Relaxed point defects in TaS2Cl2 (C2/m)

Each is one defect in a periodic cell, named by the atoms that it adds and removes. Nearby atoms may have rearranged, and its site needn't be the most stable one. Unless it was free, the lattice is the bulk crystal's, which may come from another functional.

Ta in place of one Cl atom (Cl19S20Ta11, charge -3, atomic moments summing to 0.7 μB), loosely relaxed in r2SCAN+rVV10:
50
Lattice="-8.5789 0 6.1872 -6.9671 -5.5424 -6.2715 6.9671 -5.5424 6.2715" pbc="T T T"
S -6.808 -5.5 -4.093
S -9.344 -5.621 -2.161
S -3.227 -5.518 -1.985
Cl -4.286 -8.759 -1.484
Cl -4.278 -2.382 -1.468
S -4.907 -5.547 -0.864
S -11.526 -5.603 -0.814
Ta -9.464 -6.985 -0.188
Ta -9.462 -4.263 -0.182
Ta -3.118 -4.072 0.049
Ta -3.088 -6.914 0.058
Ta 0.212 -1.3 0.205
S -13.242 -5.536 0.683
S -7.617 -5.622 0.77
S -1.293 -5.464 0.971
Cl -8.11 -8.75 1.28
Cl -8.185 -2.456 1.335
Cl -4.935 -7.998 1.376
Cl -5.118 -3.213 1.369
Cl 1.247 -3.157 1.548
Cl -1.983 -2.325 1.509
Ta 0.746 -6.691 1.592
Cl -1.349 -8.35 1.736
S -9.292 -5.633 1.905
S -3.067 -5.524 2.141
S 0.62 -5.732 4.026
S -5.339 -5.554 3.985
Cl -3.486 -8.087 4.526
Cl -3.615 -3.15 4.629
Cl -6.624 -8.686 4.72
Cl -0.449 -2.427 4.669
Cl -0.389 -8.868 4.78
Cl -6.725 -2.483 4.782
Cl -9.777 -7.862 4.87
Cl -9.78 -3.146 4.87
S -1.474 -5.617 5.37
S -7.43 -5.69 5.687
S 5.316 -5.416 5.694
Ta -5.252 -6.969 5.964
Ta 0.602 -4.221 6.046
Ta 0.572 -7.014 6.123
Ta -5.387 -4.287 6.114
Ta -8.28 -9.594 6.389
S -3.288 -5.614 6.779
S 2.429 -5.611 6.991
Cl -4.276 -8.715 7.553
Cl -4.239 -2.553 7.629
S 0.759 -5.561 8.124
S -5.616 -5.836 8.171
S -1.683 -5.458 10.61

Ta in place of one Cl atom (Cl19S20Ta11, charge -5, atomic moments summing to 0.7 μB), loosely relaxed in r2SCAN+rVV10:
50
Lattice="-8.5789 0 6.1872 -6.9671 -5.5424 -6.2715 6.9671 -5.5424 6.2715" pbc="T T T"
S -6.829 -5.537 -4.113
S -9.304 -5.613 -2.082
S -2.85 -5.469 -2.104
Cl -4.379 -8.743 -1.608
Cl -4.398 -2.416 -1.591
S -11.499 -5.608 -0.766
S -5.233 -5.54 -0.544
Ta -3.238 -6.802 -0.151
Ta -9.414 -6.966 -0.101
Ta -9.42 -4.274 -0.084
Ta -3.223 -4.127 -0.121
Ta 0.187 -1.331 0.176
S -13.241 -5.56 0.679
S -7.518 -5.617 0.868
S -1.343 -5.473 0.87
Cl -8.07 -8.763 1.333
Cl -4.874 -8.152 1.335
Cl -5.106 -3.08 1.376
Cl -8.174 -2.413 1.402
Cl 1.245 -3.172 1.518
Cl -1.976 -2.362 1.456
Ta 0.749 -6.662 1.565
Cl -1.191 -8.322 1.806
S -9.329 -5.636 1.983
S -3.078 -5.538 2.014
S 0.548 -5.714 4.01
S -5.28 -5.56 4.019
Cl -3.495 -8.111 4.591
Cl -6.617 -8.693 4.715
Cl -3.591 -3.125 4.678
Cl -0.481 -2.433 4.698
Cl -0.444 -8.853 4.843
Cl -9.771 -2.997 4.809
Cl -6.699 -2.497 4.763
Cl -9.774 -7.983 4.87
S -1.524 -5.605 5.404
S -7.448 -5.688 5.668
S 5.311 -5.425 5.685
Ta -5.276 -6.977 6.008
Ta 0.617 -4.212 6.031
Ta 0.556 -7.003 6.115
Ta -5.371 -4.301 6.117
Ta -8.286 -9.613 6.384
S -3.283 -5.618 6.824
S 2.461 -5.626 6.89
Cl -4.275 -8.706 7.597
Cl -4.229 -2.582 7.66
S 0.842 -5.553 8.095
S -5.613 -5.824 8.191
S -1.684 -5.457 10.605

S in place of one Ta atom (Cl20S21Ta9, charge -1), loosely relaxed in r2SCAN+rVV10:
50
Lattice="-8.5789 0 6.1872 -6.9671 -5.5424 -6.2715 6.9671 -5.5424 6.2715" pbc="T T T"
S -6.897 -5.343 -4.331
S -9.491 -5.498 -2.11
S -3.361 -5.464 -1.992
Cl -4.332 -8.748 -1.466
Cl -4.191 -2.212 -1.388
S -11.154 -5.475 -0.968
S -5.003 -5.474 -0.827
Ta -9.337 -6.923 -0.091
Ta -9.308 -4.088 -0.078
Ta -3.154 -6.953 0.004
Ta 0.01 -1.478 0.021
Ta -3.14 -4.119 0.069
S -7.506 -5.526 0.823
S -1.364 -5.586 0.989
Cl -8.22 -8.75 1.346
S -13.638 -5.981 1.347
Cl 1.081 -3.424 1.344
Cl -5.2 -7.798 1.376
Cl 1.29 -7.745 1.383
Cl -8.119 -2.307 1.375
Cl -2.213 -8.732 1.47
Cl -5.028 -3.132 1.467
Cl -1.889 -2.3 1.47
S -9.175 -5.523 1.956
S -3.056 -5.554 2.082
S -5.532 -5.509 4.086
S 0.598 -5.521 4.197
Cl -6.386 -8.679 4.607
Cl -9.878 -7.661 4.727
Cl -3.546 -3.153 4.72
Cl -0.445 -2.281 4.748
Cl -0.354 -8.746 4.789
Cl -3.385 -7.807 4.763
Cl -6.638 -2.24 4.793
Cl -9.734 -3.327 4.873
S -7.231 -5.561 5.166
S -1.076 -5.526 5.321
S 5.216 -5.428 5.401
S -8.56 -10.122 6.124
Ta -5.45 -6.975 6.122
Ta -5.446 -4.134 6.136
Ta 0.76 -6.913 6.247
Ta 0.716 -4.079 6.228
S -3.595 -5.522 6.984
S 2.527 -5.469 7.184
Cl -4.253 -8.759 7.608
Cl -4.313 -2.303 7.593
S -5.22 -5.527 8.173
S 0.837 -5.485 8.279
S -2.08 -6.034 10.147

S in place of one Ta atom (Cl20S21Ta9, charge -3), loosely relaxed in r2SCAN+rVV10:
50
Lattice="-8.5789 0 6.1872 -6.9671 -5.5424 -6.2715 6.9671 -5.5424 6.2715" pbc="T T T"
S -6.781 -5.781 -4.236
S -9.443 -5.514 -2.072
S -3.533 -5.452 -1.988
Cl -4.321 -8.711 -1.421
Cl -4.315 -2.324 -1.389
S -11.126 -5.51 -0.949
S -5.064 -5.48 -0.691
Ta -9.318 -6.939 -0.034
Ta -3.137 -6.919 0.019
Ta -9.304 -4.099 -0.038
Ta -3.149 -4.103 0.07
S -13.746 -5.623 0.724
S -7.501 -5.521 0.89
S -1.343 -5.536 0.963
Cl 1.181 -3.323 1.345
Cl -8.176 -8.742 1.429
Cl -2.087 -8.653 1.391
Cl 1.267 -7.704 1.401
Cl -8.132 -2.319 1.434
Cl -5.126 -7.829 1.471
Cl -5.029 -3.141 1.536
Cl -1.906 -2.391 1.487
S -9.185 -5.52 2.001
S -3.004 -5.527 2.097
S -5.504 -5.528 4.126
S 0.628 -5.516 4.281
Cl -9.905 -7.41 4.626
Cl -6.403 -8.649 4.651
Cl -6.608 -2.415 4.711
Cl -3.383 -7.829 4.798
Cl -9.771 -3.333 4.796
Cl -3.492 -3.166 4.758
Cl -0.377 -8.742 4.852
Cl -0.414 -2.302 4.856
S -7.212 -5.556 5.191
S -9.161 -10.181 5.343
S 4.683 -5.763 5.427
S -1.04 -5.512 5.42
Ta -8.65 -1.331 6.094
Ta -5.465 -6.972 6.174
Ta -5.445 -4.13 6.165
Ta 0.787 -6.912 6.336
Ta 0.781 -4.1 6.328
S -3.581 -5.531 7.009
S 2.65 -5.504 7.179
Cl -4.262 -8.776 7.64
Cl -4.272 -2.309 7.625
S -5.194 -5.516 8.211
S 0.901 -5.503 8.364
S -1.457 -5.75 10.079

S in place of one Ta atom (Cl20S21Ta9, charge -5), loosely relaxed in r2SCAN+rVV10:
50
Lattice="-8.5789 0 6.1872 -6.9671 -5.5424 -6.2715 6.9671 -5.5424 6.2715" pbc="T T T"
S -7.192 -5.674 -4.018
S -9.529 -5.498 -2.182
S -3.351 -5.529 -2.038
Cl -4.29 -8.696 -1.471
Cl -4.28 -2.393 -1.459
S -11.263 -5.506 -0.978
S -4.996 -5.536 -0.883
Ta -9.371 -6.91 -0.157
Ta -9.361 -4.111 -0.147
Ta -3.133 -6.972 0.006
Ta -3.148 -4.144 0.008
S 0.564 -10.186 0.694
S -7.511 -5.519 0.692
S -13.265 -5.724 0.764
S -1.365 -5.566 1.017
Cl -8.196 -8.638 1.332
Cl -5.203 -7.839 1.338
Cl -8.15 -2.411 1.317
Cl -5.103 -3.182 1.374
Cl 1.138 -3.224 1.411
Cl -2.012 -2.397 1.428
Cl -2.19 -8.669 1.501
Cl 1.364 -7.611 1.588
S -9.132 -5.524 1.893
S -3.086 -5.539 2.058
S 0.846 -5.511 4.143
S -5.532 -5.538 4.188
Cl -0.461 -8.735 4.671
Cl -3.493 -7.883 4.742
Cl -3.568 -3.1 4.677
Cl -6.654 -2.416 4.739
Cl -0.497 -2.314 4.677
Cl -6.489 -8.635 4.805
Cl -9.804 -7.683 4.801
Cl -9.741 -3.366 4.836
S -7.182 -5.54 5.346
S 5.172 -5.642 5.355
S -1.434 -5.518 5.456
Ta 0.634 -6.882 6.099
Ta 0.621 -4.152 6.112
Ta -5.339 -4.159 6.237
Ta -8.503 -1.347 6.227
Ta -5.365 -6.891 6.289
S -3.261 -5.494 6.907
S 2.451 -5.514 7.084
Cl -4.244 -2.292 7.636
Cl -4.209 -8.743 7.668
S 0.749 -5.524 8.186
S -5.272 -5.412 8.258
S -1.789 -5.859 10.335

S in place of one Ta atom (Cl20S21Ta9, charge -7), loosely relaxed in r2SCAN+rVV10:
50
Lattice="-8.5789 0 6.1872 -6.9671 -5.5424 -6.2715 6.9671 -5.5424 6.2715" pbc="T T T"
S -7.214 -5.706 -4.024
S -9.431 -5.491 -2.11
S -3.183 -5.518 -2.06
Cl -4.337 -8.705 -1.519
Cl -4.31 -2.382 -1.508
S -11.159 -5.5 -0.94
S -5.276 -5.529 -0.85
Ta -3.222 -6.947 -0.068
Ta -3.246 -4.186 -0.074
Ta -9.259 -6.854 -0.043
Ta -9.252 -4.156 -0.033
Ta 0.047 -1.364 0.042
S -7.168 -5.517 0.548
S 0.568 -10.208 0.717
S -13.267 -5.749 0.76
S -1.447 -5.568 0.956
Cl -5.185 -7.912 1.33
Cl -8.154 -8.644 1.406
Cl 1.105 -3.256 1.385
Cl -5.091 -3.1 1.368
Cl -8.106 -2.399 1.387
Cl -2.029 -2.412 1.395
Cl -2.203 -8.651 1.51
Cl 1.311 -7.577 1.531
S -9.417 -5.521 1.947
S -3.174 -5.54 2
S 0.808 -5.516 4.142
S -5.499 -5.534 4.165
Cl -0.462 -8.635 4.664
Cl -3.546 -3.081 4.722
Cl -6.636 -2.405 4.731
Cl -0.502 -2.408 4.671
Cl -6.474 -8.646 4.793
Cl -3.47 -7.896 4.799
Cl -9.831 -7.815 4.836
Cl -9.711 -3.283 4.844
S 5.163 -5.642 5.342
S -7.169 -5.541 5.298
S -1.448 -5.516 5.495
Ta 0.635 -6.875 6.11
Ta 0.618 -4.157 6.119
Ta -5.325 -4.154 6.221
Ta -5.347 -6.892 6.272
S -3.261 -5.488 6.931
S 2.482 -5.509 7.045
Cl -4.274 -2.37 7.647
Cl -4.234 -8.652 7.692
S 0.811 -5.52 8.194
S -5.298 -5.419 8.239
S -1.776 -5.803 10.345

S in place of one Ta atom (Cl20S21Ta9, charge -2, atomic moments summing to 0.7 μB), loosely relaxed in r2SCAN+rVV10:
50
Lattice="-8.5789 0 6.1872 -6.9671 -5.5424 -6.2715 6.9671 -5.5424 6.2715" pbc="T T T"
S -6.757 -5.709 -4.246
S -9.425 -5.512 -2.088
S -3.511 -5.455 -1.997
Cl -4.3 -8.725 -1.422
Cl -4.307 -2.328 -1.394
S -11.109 -5.513 -0.98
S -5.036 -5.497 -0.695
Ta -9.311 -6.941 -0.048
Ta -3.106 -6.927 0.004
Ta -9.297 -4.098 -0.05
Ta -3.133 -4.11 0.058
S -13.772 -5.564 0.754
S -7.501 -5.525 0.882
S -1.311 -5.533 0.941
Cl 1.163 -3.252 1.342
Cl -8.185 -8.737 1.434
Cl -2.04 -8.668 1.379
Cl 1.262 -7.753 1.436
Cl -8.128 -2.326 1.425
Cl -5.101 -7.844 1.472
Cl -5.011 -3.153 1.524
Cl -1.885 -2.37 1.469
S -9.189 -5.523 1.984
S -2.967 -5.537 2.082
S -5.545 -5.546 4.158
S 0.624 -5.516 4.278
Cl -9.881 -7.431 4.606
Cl -6.428 -8.703 4.749
Cl -6.603 -2.391 4.74
Cl -0.38 -8.741 4.836
Cl -3.412 -7.824 4.809
Cl -9.758 -3.309 4.771
Cl -3.504 -3.195 4.771
Cl -0.412 -2.306 4.843
S -7.242 -5.559 5.246
S -9.182 -10.163 5.304
S 4.696 -5.766 5.432
S -1.038 -5.512 5.423
Ta -8.682 -1.333 6.043
Ta -5.485 -6.996 6.207
Ta -5.46 -4.119 6.179
Ta 0.789 -6.919 6.327
Ta 0.787 -4.101 6.322
S -3.62 -5.539 7.057
S 2.64 -5.506 7.199
Cl -4.273 -8.788 7.64
Cl -4.331 -2.272 7.602
S -5.26 -5.505 8.227
S 0.913 -5.505 8.358
S -1.436 -5.749 10.085

S in place of one Cl atom (Cl19S21Ta10, charge -3), loosely relaxed in r2SCAN+rVV10:
50
Lattice="-8.5789 0 6.1872 -6.9671 -5.5424 -6.2715 6.9671 -5.5424 6.2715" pbc="T T T"
S -6.811 -5.512 -4.23
S -3.117 -5.531 -2.074
S -9.367 -5.544 -2.033
Cl -4.344 -8.778 -1.528
Cl -4.344 -2.299 -1.518
S -11.044 -5.55 -0.903
S -5.312 -5.538 -0.744
Ta -3.232 -6.908 -0.106
Ta -3.234 -4.168 -0.11
Ta -9.21 -6.912 0.042
Ta -9.218 -4.174 0.041
Ta -0.02 -1.39 0.005
S -7.135 -5.546 0.686
S -13.719 -5.537 0.835
S -1.405 -5.543 0.853
Cl -8.107 -8.791 1.443
Cl -1.98 -8.746 1.398
Cl -5.042 -7.959 1.413
S 1.152 -7.813 1.379
Cl 1.144 -3.248 1.417
Cl -5.033 -3.117 1.423
Cl -8.102 -2.299 1.448
Cl -1.947 -2.309 1.399
S -9.304 -5.559 2.014
S -3.1 -5.533 1.961
S -5.581 -5.522 4.139
S 0.502 -5.547 4.195
Cl -6.613 -8.8 4.712
Cl -9.752 -7.878 4.74
Cl -9.764 -3.149 4.742
Cl -0.448 -8.675 4.785
Cl -3.526 -7.901 4.817
Cl -3.526 -3.212 4.821
Cl -0.448 -2.418 4.774
Cl -6.638 -2.28 4.771
S -7.29 -5.529 5.217
S -1.114 -5.542 5.403
S 5.141 -5.498 5.385
Ta -8.545 -9.595 6.21
Ta -5.551 -6.98 6.221
Ta 0.744 -6.96 6.228
Ta -5.476 -4.136 6.196
Ta 0.743 -4.129 6.227
S -3.679 -5.572 7.105
S 2.599 -5.543 7.057
Cl -4.274 -8.758 7.641
Cl -4.3 -2.382 7.655
S -5.354 -5.55 8.23
S 0.981 -5.544 8.26
S -1.772 -5.509 10.44

Cl in place of one Ta atom (Cl21S20Ta9, charge -2), loosely relaxed in r2SCAN+rVV10:
50
Lattice="-8.5789 0 6.1872 -6.9671 -5.5424 -6.2715 6.9671 -5.5424 6.2715" pbc="T T T"
S -6.428 -6.172 -4.002
S -9.422 -5.519 -2.149
S -3.595 -5.441 -2.042
Cl -4.376 -8.774 -1.444
Cl -4.182 -2.176 -1.39
S -11.123 -5.499 -1.055
S -5.131 -5.44 -0.758
Ta -9.353 -6.942 -0.11
Ta -9.308 -4.11 -0.107
Ta -3.286 -6.925 -0.005
Ta -3.189 -4.123 0.016
Cl -0.024 -9.256 0.323
S -13.7 -5.927 0.671
S -7.541 -5.535 0.841
S -1.457 -5.617 0.978
Cl 1.19 -3.613 1.306
Cl -8.278 -8.788 1.363
Cl -5.371 -7.773 1.357
Cl -8.166 -2.31 1.367
Cl -1.941 -2.343 1.392
Cl 1.446 -7.453 1.545
Cl -5.062 -3.104 1.464
Cl -2.523 -8.607 1.619
S -9.234 -5.538 1.937
S -3.148 -5.511 2.062
S -5.473 -5.575 4.016
S 0.609 -5.524 4.193
Cl -6.294 -8.697 4.649
Cl -10.079 -7.524 4.596
Cl -3.534 -3.127 4.63
Cl -6.674 -2.451 4.617
Cl -3.33 -7.845 4.723
Cl -0.343 -8.757 4.775
Cl -9.735 -3.539 4.812
Cl -0.477 -2.326 4.78
S -7.156 -5.64 5.113
S -1.087 -5.543 5.282
S 5.698 -5.151 5.986
Ta -5.339 -6.967 6.096
Ta -5.382 -4.179 6.056
Ta 0.738 -6.924 6.242
Ta 0.67 -4.096 6.238
Ta -8.472 -1.706 6.249
S -3.454 -5.51 6.821
S 2.498 -5.472 7.181
Cl -4.321 -2.332 7.534
Cl -4.264 -8.789 7.571
S -4.97 -5.496 8.125
S 0.809 -5.509 8.281
S -2.172 -6.006 10.51

Cl in place of one Ta atom (Cl21S20Ta9, charge -4), loosely relaxed in r2SCAN+rVV10:
50
Lattice="-8.5789 0 6.1872 -6.9671 -5.5424 -6.2715 6.9671 -5.5424 6.2715" pbc="T T T"
S -7.265 -5.26 -4.065
S -5.899 -6.756 -3.994
S -9.454 -5.535 -2.165
S -3.316 -5.391 -2.026
Cl -4.321 -8.742 -1.474
Cl -4.232 -2.225 -1.399
S -11.157 -5.496 -0.995
S -4.954 -5.455 -0.866
Ta -9.37 -6.92 -0.084
Ta -9.328 -4.112 -0.121
Ta -3.108 -6.91 -0.019
Ta -3.103 -4.077 0.08
Ta -0.072 -1.035 0.14
S -7.534 -5.527 0.831
S -1.377 -5.543 1.073
Cl 1.301 -7.616 1.194
Cl -5.2 -7.78 1.308
Cl -8.236 -8.771 1.359
Cl -8.164 -2.302 1.376
Cl -2.203 -8.617 1.489
Cl 1.242 -3.911 1.472
Cl -5.103 -3.148 1.453
Cl -2.011 -2.356 1.578
S -9.208 -5.495 1.956
S -3.12 -5.548 2.071
S -5.473 -5.376 4.009
Cl -6.358 -8.359 4.216
S 0.649 -5.537 4.21
Cl -3.354 -7.877 4.647
Cl -3.544 -3.085 4.702
Cl -0.345 -8.746 4.805
Cl -9.817 -7.601 4.772
Cl -0.463 -2.306 4.817
S -7.186 -5.501 5.049
Cl -9.711 -3.272 5.004
Cl -6.696 -2.314 4.955
S -1.056 -5.532 5.288
S 5.194 -5.269 5.523
Cl -7.05 -10.514 5.939
Ta -5.43 -6.939 5.976
Ta -5.453 -4.16 6.173
Ta 0.724 -4.091 6.233
Ta 0.752 -6.922 6.26
S -3.499 -5.566 6.772
S 2.549 -5.489 7.178
Cl -4.305 -8.783 7.502
Cl -4.335 -2.281 7.619
S -4.975 -5.613 8.115
S 0.835 -5.49 8.287
S -2.306 -5.996 10.15

Cl in place of one Ta atom (Cl21S20Ta9, charge -6), loosely relaxed in r2SCAN+rVV10:
50
Lattice="-8.5789 0 6.1872 -6.9671 -5.5424 -6.2715 6.9671 -5.5424 6.2715" pbc="T T T"
S -5.174 -6.082 -4.176
S -7.142 -5.638 -4.211
S -9.475 -5.512 -2.154
S -3.275 -5.461 -1.895
Cl -4.259 -8.739 -1.471
Cl -4.253 -2.378 -1.34
S -11.16 -5.477 -1.026
S -4.973 -5.547 -0.832
Ta -9.332 -6.897 -0.105
Ta -9.329 -4.085 -0.127
Ta -3.129 -6.999 0.049
Ta -3.174 -4.172 0.203
S -7.5 -5.494 0.78
S -1.411 -5.618 1.197
Cl -8.23 -8.631 1.347
Cl -5.216 -7.873 1.271
Cl 1 -3.304 1.254
Cl -8.228 -2.366 1.342
Cl -11.245 -7.751 1.373
Cl -5.264 -3.215 1.429
Cl -2.208 -8.764 1.499
Cl -2.261 -2.511 1.737
S -9.157 -5.48 1.931
S -3.171 -5.681 2.169
S -5.408 -5.317 4.115
Cl -6.367 -8.144 4.164
S 0.854 -5.556 4.159
Cl -0.421 -8.759 4.705
Cl -3.41 -7.863 4.719
Cl -3.492 -3.066 4.746
Cl -6.523 -2.272 4.741
Cl -0.442 -2.272 4.727
Cl -9.787 -7.651 4.836
S -7.14 -5.39 5.148
Cl -9.769 -3.436 5.093
Cl -7.136 -10.384 5.534
S -1.443 -5.5 5.473
S 5.24 -5.588 5.58
Ta 0.616 -6.884 6.144
Ta -5.388 -6.815 6.096
Ta 0.629 -4.17 6.114
Ta -5.369 -4.075 6.224
Ta -8.333 -1.119 6.171
S -3.336 -5.472 6.904
S 2.411 -5.54 7.167
Cl -7.293 -7.766 7.327
Cl -4.302 -8.778 7.537
S -5.401 -5.468 8.17
S 0.66 -5.504 8.214
S -2.363 -6.261 10.114

Cl in place of one Ta atom (Cl21S20Ta9, charge -3, atomic moments summing to 0.6 μB), loosely relaxed in r2SCAN+rVV10:
50
Lattice="-8.5789 0 6.1872 -6.9671 -5.5424 -6.2715 6.9671 -5.5424 6.2715" pbc="T T T"
S -7.291 -5.257 -4.176
S -5.851 -6.604 -4.06
S -9.47 -5.525 -2.128
S -3.305 -5.398 -2.002
Cl -4.328 -8.734 -1.477
Cl -4.219 -2.225 -1.383
S -11.154 -5.482 -1.001
S -4.956 -5.454 -0.855
Ta -9.368 -6.922 -0.077
Ta -9.315 -4.099 -0.105
Ta -3.119 -6.921 -0.006
Ta -3.113 -4.084 0.096
Ta -0.117 -1.115 0.056
S -7.523 -5.527 0.83
S -1.367 -5.558 1.047
Cl 1.305 -7.675 1.226
Cl -5.203 -7.772 1.311
Cl -8.236 -8.762 1.355
Cl -8.148 -2.304 1.38
Cl -2.22 -8.649 1.493
Cl 1.23 -3.831 1.495
Cl -5.071 -3.142 1.468
Cl -1.946 -2.351 1.573
S -9.193 -5.5 1.959
S -3.091 -5.55 2.086
S -5.497 -5.385 4.034
S 0.634 -5.539 4.211
Cl -6.332 -8.387 4.256
Cl -3.338 -7.853 4.679
Cl -3.557 -3.087 4.717
Cl -0.335 -8.754 4.808
Cl -9.833 -7.641 4.782
Cl -0.463 -2.305 4.802
Cl -6.715 -2.348 4.914
Cl -9.718 -3.243 4.997
S -7.197 -5.531 5.097
S -1.06 -5.533 5.309
S 5.205 -5.262 5.477
Cl -7.074 -10.585 5.858
Ta -5.426 -6.946 6.004
Ta -5.461 -4.159 6.182
Ta 0.723 -4.084 6.23
Ta 0.758 -6.921 6.262
S -3.508 -5.549 6.807
S 2.545 -5.481 7.177
Cl -4.294 -8.789 7.518
Cl -4.35 -2.262 7.615
S -5.008 -5.613 8.133
S 0.845 -5.482 8.286
S -2.322 -5.966 10.112

Cl in place of one Ta atom (Cl21S20Ta9, charge -5, atomic moments summing to 0.7 μB), loosely relaxed in r2SCAN+rVV10:
50
Lattice="-8.5789 0 6.1872 -6.9671 -5.5424 -6.2715 6.9671 -5.5424 6.2715" pbc="T T T"
S -5.188 -6.02 -4.462
S -7.106 -5.519 -4.254
S -9.513 -5.482 -2.115
S -3.273 -5.468 -1.933
Cl -4.297 -8.708 -1.498
Cl -4.238 -2.359 -1.363
S -11.172 -5.441 -0.956
S -4.972 -5.518 -0.86
Ta -9.335 -6.89 -0.087
Ta -9.304 -4.068 -0.084
Ta -3.138 -6.994 0.028
Ta -3.163 -4.148 0.158
S -7.482 -5.499 0.792
S -1.404 -5.62 1.13
Cl -5.229 -7.823 1.263
Cl 0.994 -3.34 1.312
Cl -8.222 -8.631 1.36
Cl -11.255 -7.757 1.384
Cl -5.175 -3.181 1.435
Cl -8.169 -2.358 1.392
Cl -2.242 -8.738 1.521
Cl -2.119 -2.471 1.664
S -9.128 -5.49 1.958
S -3.15 -5.635 2.133
S -5.399 -5.355 4.134
Cl -6.235 -8.268 4.239
S 0.813 -5.547 4.173
Cl -0.391 -8.763 4.745
Cl -3.53 -3.032 4.743
Cl -0.466 -2.253 4.727
Cl -3.331 -7.83 4.76
Cl -9.796 -7.702 4.836
Cl -6.608 -2.336 4.77
Cl -9.712 -3.399 5.046
S -7.117 -5.489 5.188
Cl -7.332 -10.516 5.33
S -1.43 -5.483 5.495
S 5.099 -5.595 5.652
Ta -5.334 -6.868 6.13
Ta 0.627 -4.136 6.118
Ta 0.631 -6.868 6.16
Ta -5.369 -4.113 6.243
Ta -8.484 -1.272 6.196
S -3.299 -5.467 6.892
S 2.426 -5.5 7.157
Cl -7.248 -7.872 7.333
Cl -4.238 -8.758 7.607
S -5.415 -5.493 8.183
S 0.694 -5.474 8.218
S -2.559 -6.179 10.176

Cl in place of one S atom (Cl21S19Ta10, charge +1), relaxed in r2SCAN+rVV10:
50
Lattice="-8.5789 0 6.1872 -6.9671 -5.5424 -6.2715 6.9671 -5.5424 6.2715" pbc="T T T"
S -7.234 -5.543 -4.22
S -9.419 -5.543 -2.152
S -3.203 -5.539 -2.056
Cl -4.263 -8.785 -1.464
Cl -4.264 -2.304 -1.464
S -11.137 -5.543 -1.044
S -4.912 -5.548 -0.967
Ta -9.331 -6.977 -0.121
Ta -9.328 -4.111 -0.119
Ta -3.126 -7 -0.033
Ta -3.125 -4.089 -0.028
Ta 0.033 -9.632 0.145
Ta 0.029 -1.451 0.145
Cl -13.465 -5.54 0.483
S -7.504 -5.54 0.754
S -1.322 -5.541 0.862
Cl -8.159 -8.759 1.357
Cl -5.074 -7.846 1.379
Cl -5.075 -3.241 1.376
Cl -8.157 -2.326 1.359
Cl -1.973 -8.683 1.461
Cl 1.216 -7.891 1.528
Cl 1.21 -3.193 1.53
Cl -1.981 -2.397 1.463
S -9.163 -5.549 1.907
S -3.006 -5.547 1.981
S -5.671 -5.541 4.222
S 0.598 -5.539 4.198
Cl -6.662 -8.691 4.792
Cl -0.413 -8.744 4.757
Cl -9.732 -7.902 4.809
Cl -3.537 -7.834 4.762
Cl -9.735 -3.188 4.813
Cl -3.545 -3.249 4.761
Cl -6.672 -2.4 4.793
Cl -0.412 -2.346 4.759
S -1.071 -5.547 5.337
S -7.298 -5.545 5.422
S 5.198 -5.545 5.452
Ta -5.451 -6.98 6.232
Ta 0.739 -6.983 6.22
Ta -5.453 -4.104 6.237
Ta 0.74 -4.103 6.224
S -3.623 -5.539 7.105
S 2.557 -5.54 7.117
Cl -4.274 -8.785 7.619
Cl -4.274 -2.3 7.622
S -5.28 -5.545 8.263
S 0.884 -5.547 8.25
S -1.663 -5.541 10.58

Cl in place of one S atom (Cl21S19Ta10, charge -3), loosely relaxed in r2SCAN+rVV10:
50
Lattice="-8.5789 0 6.1872 -6.9671 -5.5424 -6.2715 6.9671 -5.5424 6.2715" pbc="T T T"
S -7.179 -5.543 -4.136
S -9.449 -5.543 -2.222
S -3.227 -5.541 -2.059
Cl -4.26 -8.735 -1.449
Cl -4.256 -2.35 -1.448
S -11.15 -5.543 -1.07
S -4.93 -5.542 -0.979
Ta -9.322 -6.951 -0.167
Ta -9.321 -4.136 -0.168
Ta -3.132 -6.96 -0.012
Ta -3.131 -4.127 -0.01
Ta 0.034 -9.713 0.175
Ta 0.032 -1.372 0.175
Cl -13.4 -5.543 0.504
S -7.46 -5.544 0.659
S -1.311 -5.545 0.924
Cl -8.146 -8.651 1.357
Cl -5.088 -7.846 1.362
Cl -5.09 -3.244 1.361
Cl -8.146 -2.435 1.355
Cl -2.006 -8.696 1.456
Cl -2.005 -2.392 1.459
Cl 1.247 -7.973 1.569
Cl 1.242 -3.115 1.568
S -9.074 -5.545 1.867
S -3 -5.547 2.026
S 0.755 -5.543 4.169
S -5.596 -5.541 4.266
Cl -0.464 -8.726 4.678
Cl -3.569 -7.923 4.715
Cl -3.569 -3.164 4.717
Cl -0.462 -2.358 4.679
Cl -6.668 -8.663 4.84
Cl -9.738 -7.871 4.826
Cl -9.738 -3.212 4.828
Cl -6.667 -2.421 4.839
S -7.215 -5.542 5.478
S -1.452 -5.542 5.496
S 5.19 -5.541 5.457
Ta 0.615 -6.911 6.135
Ta 0.617 -4.177 6.135
Ta -5.347 -6.919 6.32
Ta -5.346 -4.166 6.321
S -3.264 -5.544 6.939
S 2.44 -5.545 7.12
Cl -4.209 -8.815 7.646
Cl -4.21 -2.27 7.647
S 0.74 -5.547 8.217
S -5.412 -5.543 8.295
S -1.69 -5.54 10.551
